Relaxed point defects in ThPd3 (P63/mmc)

Each is one defect in a periodic cell, named by the atoms that it adds and removes. Nearby atoms may have rearranged, and its site needn't be the most stable one. Unless it was free, the lattice is the bulk crystal's, which may come from another functional.

One interstitial C atom (CPd12Th4, net moment 0.9 μB), relaxed in r2SCAN with the lattice free:
17
Lattice="3.0352 5.2571 -0.0001 3.0352 -5.2571 0.0001 0 -0.0002 -9.6561" pbc="T T T"
Th 3.035 -1.755 -7.243
Pd 1.745 1.005 -7.243
Pd 4.326 1.005 -7.243
Pd 3.035 3.24 -7.243
C 3.035 5.255 -7.243
Pd 1.521 -2.629 -4.803
Pd 4.55 -2.629 -4.803
Pd 3.035 -0.006 -4.803
Th 3.035 5.255 -4.794
Pd 3.035 -3.384 -2.415
Pd 1.625 -0.94 -2.415
Pd 4.446 -0.94 -2.415
Th 3.035 1.75 -2.415
Pd 1.521 -2.629 -0.027
Pd 4.55 -2.629 -0.027
Pd 3.035 -0.006 -0.027
Th 3.035 5.255 -0.037
